Relaxed structures: Fm-3m NaCl(100) on I4/mmm Sm2O2Te(103)

9 cells of NaCl(100) on 4 of Sm2O2Te(103), with [013] along [3-1-1]; the film is strained by +1.9% and −1.5% in the plane and +0.2% along its normal. The learned potential PET-MAD placed the film on the substrate, for up to three pairs of terminations. DFT then relaxed up to 6 Å on each side of the interface, with the rest of the substrate held and the rest of the film rigid, and the same atoms of each slab alone.

The interface (63 Cl, 63 Na, 56 O, 56 Sm and 28 Te atoms), relaxed in r2SCAN+rVV10:
266
Lattice="1.9957 8.7185 0 -15.9656 0 0 0 0 50.4" pbc="T T F"
O -13.968 3.947 6.544
O -9.977 3.947 6.544
O -5.985 3.947 6.544
O -1.994 3.947 6.544
Te -13.981 7.798 7.148
Te -9.99 7.798 7.148
Te -5.998 7.798 7.148
Te -2.007 7.798 7.148
Sm -11.976 4.696 7.239
Sm -7.984 4.696 7.239
Sm -3.993 4.696 7.239
Sm -0.001 4.696 7.239
Sm -13.971 1.825 7.265
Sm -9.98 1.825 7.265
Sm -5.988 1.825 7.265
Sm -1.997 1.825 7.265
O -11.974 2.618 7.907
O -7.982 2.618 7.907
O -3.991 2.618 7.907
O 0 2.618 7.907
O -13.97 1.351 9.375
O -9.979 1.351 9.375
O -5.987 1.351 9.375
O -1.996 1.351 9.375
Te -13.964 5.001 9.941
Te -9.972 5.001 9.941
Te -5.981 5.001 9.941
Te -1.989 5.001 9.941
Sm -11.977 7.877 9.897
Sm -7.985 7.877 9.897
Sm -3.994 7.877 9.897
Sm -0.003 7.877 9.897
Sm -11.976 2.073 10.1
Sm -7.984 2.073 10.1
Sm -3.993 2.073 10.1
Sm -0.002 2.073 10.1
O -13.97 8.667 10.69
O -9.978 8.667 10.69
O -5.987 8.667 10.69
O -1.996 8.667 10.69
O -11.974 7.29 12.042
O -7.983 7.29 12.042
O -3.991 7.29 12.042
O 0 7.29 12.042
Sm -11.974 5.093 12.712
Sm -7.983 5.093 12.712
Sm -3.991 5.093 12.712
Sm 0 5.093 12.712
Te -13.97 2.245 12.767
Te -9.979 2.245 12.767
Te -5.987 2.245 12.767
Te -1.996 2.245 12.767
Sm -13.97 8.116 12.822
Sm -9.978 8.116 12.822
Sm -5.987 8.116 12.822
Sm -1.996 8.116 12.822
O -13.97 5.919 13.493
O -9.978 5.919 13.493
O -5.987 5.919 13.493
O -1.996 5.919 13.493
O -11.974 4.549 14.943
O -7.983 4.549 14.943
O -3.991 4.549 14.943
O 0 4.549 14.943
Sm -11.974 2.352 15.614
Sm -7.983 2.352 15.614
Sm -3.991 2.352 15.614
Sm 0 2.352 15.614
Sm -13.97 5.375 15.724
Sm -9.978 5.375 15.724
Sm -5.987 5.375 15.724
Sm -1.996 5.375 15.724
Te -11.974 8.223 15.669
Te -7.983 8.223 15.669
Te -3.991 8.223 15.669
Te 0 8.223 15.669
O -13.97 3.178 16.394
O -9.978 3.178 16.394
O -5.987 3.178 16.394
O -1.996 3.178 16.394
O -11.974 1.808 17.845
O -7.983 1.808 17.845
O -3.991 1.808 17.845
O 0 1.808 17.845
Sm -13.97 8.33 18.515
Sm -9.978 8.33 18.515
Sm -5.987 8.33 18.515
Sm -1.996 8.33 18.515
Sm -13.97 2.634 18.625
Sm -9.978 2.634 18.625
Sm -5.987 2.634 18.625
Sm -1.996 2.634 18.625
Te -11.974 5.482 18.57
Te -7.983 5.482 18.57
Te -3.991 5.482 18.57
Te 0 5.482 18.57
O -13.97 0.437 19.296
O -9.978 0.437 19.296
O -5.987 0.437 19.296
O -1.996 0.437 19.296
O -9.985 7.742 20.718
O -13.962 7.776 20.746
O -5.99 7.753 20.713
O -1.985 7.787 20.732
Sm -9.98 5.546 21.343
Sm -13.982 5.591 21.404
Sm -5.985 5.562 21.359
Sm -2.004 5.605 21.393
Te -12.033 2.707 21.508
Te -8.009 2.716 21.47
Te -4.008 2.784 21.477
Te -0.04 2.78 21.537
Sm -7.986 8.555 21.529
Sm -3.999 8.613 21.525
Sm 0.007 8.643 21.537
Sm -11.956 8.588 21.553
O -7.989 6.334 22.128
O -4.003 6.4 22.141
O -11.971 6.347 22.171
O 0.003 6.425 22.183
O -9.974 4.925 23.581
O -6.009 5.023 23.619
O -13.994 5.103 23.716
O -2.039 5.159 23.676
Te -3.937 0.086 24.236
Te -5.932 8.677 24.233
Sm -9.983 2.753 24.271
Sm -11.892 5.776 24.349
Sm -7.999 5.805 24.34
Te -9.887 8.538 24.32
Te -15.84 0.026 24.35
Sm -6.001 2.857 24.35
Sm -14.099 2.972 24.401
Sm -2.082 2.997 24.393
Sm -4.049 5.969 24.359
Sm -0.025 6.032 24.382
O -11.995 3.518 25.025
O -8.026 3.607 25.076
O -4.075 3.806 25.134
O -0.143 3.864 25.155
Cl -10.57 5.321 27.16
Cl -6.886 5.982 27.166
Cl -3.205 6.493 27.215
Na -3.775 0.213 27.275
Na 0.064 1.224 27.308
Cl -5.989 1.947 27.306
Na -11.985 2.605 27.267
Na -8.225 3.586 27.35
Cl 0.382 7.217 27.313
Na -5.501 8.381 27.258
Cl -9.714 1.338 27.374
Cl -2.227 2.511 27.405
Na -4.45 4.116 27.384
Na -0.742 4.741 27.448
Na -9.21 7.729 27.351
Cl -14.197 3.875 27.489
Cl -13.573 0.156 27.671
Na -13.006 6.512 27.654
Cl -3.736 0.376 30.116
Na -9.74 1.057 30.148
Na -6.021 1.918 30.133
Cl -8.291 3.48 30.135
Cl -4.577 4.309 30.135
Na -10.625 4.935 30.111
Na -6.871 5.86 30.106
Na -3.144 6.695 30.107
Na 0.574 7.639 30.149
Cl -5.438 8.239 30.084
Cl 0.032 1.374 30.172
Cl -12.023 2.51 30.194
Na -2.279 2.774 30.201
Na -14.411 3.803 30.195
Cl -0.845 5.185 30.177
Cl -9.16 7.335 30.153
Na -13.504 0.077 30.271
Cl -13 6.301 30.265
Na -3.677 0.47 32.949
Cl -9.775 0.955 32.949
Na 0.093 1.439 32.949
Cl -6.005 1.924 32.949
Na -12.103 2.408 32.949
Cl -2.236 2.892 32.949
Na -8.334 3.377 32.949
Cl -14.431 3.861 32.949
Na -4.564 4.345 32.949
Cl -10.662 4.83 32.949
Na -0.794 5.314 32.949
Cl -6.892 5.798 32.949
Na -12.99 6.283 32.949
Cl -3.123 6.767 32.949
Na -9.22 7.252 32.949
Cl 0.647 7.736 32.949
Na -5.451 8.22 32.949
Cl -11.549 8.705 32.949
Cl -3.677 0.47 35.729
Na -9.775 0.955 35.729
Cl 0.093 1.439 35.729
Na -6.005 1.924 35.729
Cl -12.103 2.408 35.729
Na -2.236 2.892 35.729
Cl -8.334 3.377 35.729
Na -14.431 3.861 35.729
Cl -4.564 4.345 35.729
Na -10.662 4.83 35.729
Cl -0.794 5.314 35.729
Na -6.892 5.798 35.729
Cl -12.99 6.283 35.729
Na -3.123 6.767 35.729
Cl -9.22 7.252 35.729
Na 0.647 7.736 35.729
Cl -5.451 8.22 35.729
Na -11.549 8.705 35.729
Na -3.677 0.47 38.51
Cl -9.775 0.955 38.51
Na 0.093 1.439 38.51
Cl -6.005 1.924 38.51
Na -12.103 2.408 38.51
Cl -2.236 2.892 38.51
Na -8.334 3.377 38.51
Cl -14.431 3.861 38.51
Na -4.564 4.345 38.51
Cl -10.662 4.83 38.51
Na -0.794 5.314 38.51
Cl -6.892 5.798 38.51
Na -12.99 6.283 38.51
Cl -3.123 6.767 38.51
Na -9.22 7.252 38.51
Cl 0.647 7.736 38.51
Na -5.451 8.22 38.51
Cl -11.549 8.705 38.51
Cl -3.674 0.468 41.279
Na -9.763 0.96 41.308
Cl 0.095 1.437 41.279
Na -5.993 1.928 41.308
Cl -12.101 2.405 41.279
Na -2.224 2.897 41.308
Cl -8.331 3.374 41.279
Na -14.419 3.866 41.308
Cl -4.561 4.343 41.279
Na -10.65 4.834 41.308
Cl -0.792 5.311 41.279
Na -6.88 5.803 41.308
Cl -12.988 6.28 41.279
Na -3.111 6.772 41.308
Cl -9.218 7.249 41.279
Na 0.659 7.741 41.308
Cl -5.448 8.218 41.279
Na -11.537 8.709 41.308
Na -3.672 0.469 44.016
Na 0.097 1.437 44.016
Na -12.099 2.406 44.016
Na -8.329 3.375 44.016
Na -4.559 4.343 44.016
Na -0.79 5.312 44.016
Na -12.986 6.281 44.016
Na -9.216 7.25 44.016
Na -5.446 8.218 44.016
Cl -9.772 0.951 44.123
Cl -6.002 1.92 44.123
Cl -2.232 2.889 44.123
Cl -14.428 3.857 44.123
Cl -10.659 4.826 44.123
Cl -6.889 5.795 44.123
Cl -3.119 6.764 44.123
Cl 0.65 7.732 44.123
Cl -11.546 8.701 44.123

The strained slab of Fm-3m NaCl(100) alone (63 Cl and 63 Na atoms), relaxed in r2SCAN+rVV10:
126
Lattice="1.9957 8.7185 0 -15.9656 0 0 0 0 30.24" pbc="T T F"
Cl -9.774 0.96 6.731
Cl -6.004 1.93 6.732
Cl -2.234 2.9 6.732
Cl -14.431 3.866 6.73
Cl -10.66 4.837 6.728
Cl -6.892 5.803 6.733
Cl -3.122 6.775 6.732
Cl 0.648 7.744 6.729
Cl -11.55 8.71 6.73
Na -3.673 0.479 6.836
Na 0.095 1.448 6.839
Na -12.1 2.417 6.836
Na -8.331 3.384 6.838
Na -4.562 4.353 6.839
Na -0.792 5.324 6.839
Na -12.991 6.289 6.838
Na -9.22 7.256 6.84
Na -5.447 8.228 6.841
Na -9.773 0.961 9.535
Na -5.999 1.928 9.537
Na -2.234 2.901 9.537
Na -14.431 3.869 9.534
Na -10.662 4.836 9.532
Na -6.895 5.804 9.535
Na -3.122 6.776 9.536
Na 0.645 7.747 9.533
Na -11.548 8.71 9.536
Cl -3.68 0.483 9.57
Cl 0.094 1.447 9.571
Cl -12.105 2.417 9.569
Cl -8.334 3.382 9.57
Cl -4.565 4.354 9.571
Cl -0.797 5.325 9.569
Cl -12.993 6.288 9.569
Cl -9.225 7.259 9.569
Cl -5.452 8.227 9.571
Na -3.68 0.483 12.338
Cl -9.778 0.968 12.338
Na 0.089 1.452 12.338
Cl -6.009 1.936 12.338
Na -12.107 2.421 12.338
Cl -2.239 2.905 12.338
Na -8.337 3.389 12.338
Cl -14.435 3.874 12.338
Na -4.567 4.358 12.338
Cl -10.665 4.843 12.338
Na -0.798 5.327 12.338
Cl -6.896 5.811 12.338
Na -12.994 6.296 12.338
Cl -3.126 6.78 12.338
Na -9.224 7.264 12.338
Cl 0.644 7.749 12.338
Na -5.454 8.233 12.338
Cl -11.552 8.717 12.338
Cl -3.68 0.483 15.119
Na -9.778 0.968 15.119
Cl 0.089 1.452 15.119
Na -6.009 1.936 15.119
Cl -12.107 2.421 15.119
Na -2.239 2.905 15.119
Cl -8.337 3.389 15.119
Na -14.435 3.874 15.119
Cl -4.567 4.358 15.119
Na -10.665 4.843 15.119
Cl -0.798 5.327 15.119
Na -6.896 5.811 15.119
Cl -12.994 6.296 15.119
Na -3.126 6.78 15.119
Cl -9.224 7.264 15.119
Na 0.644 7.749 15.119
Cl -5.454 8.233 15.119
Na -11.552 8.717 15.119
Na -3.68 0.483 17.9
Cl -9.778 0.968 17.9
Na 0.089 1.452 17.9
Cl -6.009 1.936 17.9
Na -12.107 2.421 17.9
Cl -2.239 2.905 17.9
Na -8.337 3.389 17.9
Cl -14.435 3.874 17.9
Na -4.567 4.358 17.9
Cl -10.665 4.843 17.9
Na -0.798 5.327 17.9
Cl -6.896 5.811 17.9
Na -12.994 6.296 17.9
Cl -3.126 6.78 17.9
Na -9.224 7.264 17.9
Cl 0.644 7.749 17.9
Na -5.454 8.233 17.9
Cl -11.552 8.717 17.9
Na -13.536 0.004 20.697
Cl -3.678 0.481 20.668
Na -9.766 0.972 20.697
Cl 0.092 1.449 20.668
Na -5.997 1.941 20.697
Cl -12.104 2.418 20.668
Na -2.227 2.91 20.697
Cl -8.334 3.387 20.668
Na -14.423 3.878 20.697
Cl -4.565 4.356 20.668
Na -10.653 4.847 20.697
Cl -0.795 5.324 20.668
Na -6.884 5.816 20.697
Cl -12.991 6.293 20.668
Na -3.114 6.785 20.697
Cl -9.222 7.262 20.668
Na 0.656 7.753 20.697
Cl -5.452 8.23 20.668
Na -3.676 0.481 23.406
Na 0.094 1.45 23.406
Na -12.102 2.419 23.406
Na -8.332 3.388 23.406
Na -4.563 4.356 23.406
Na -0.793 5.325 23.406
Na -12.989 6.294 23.406
Na -9.22 7.263 23.406
Na -5.45 8.231 23.406
Cl -9.775 0.964 23.512
Cl -6.006 1.933 23.512
Cl -2.236 2.901 23.512
Cl -14.432 3.87 23.512
Cl -10.662 4.839 23.512
Cl -6.893 5.808 23.512
Cl -3.123 6.776 23.512
Cl 0.647 7.745 23.512
Cl -11.549 8.714 23.512
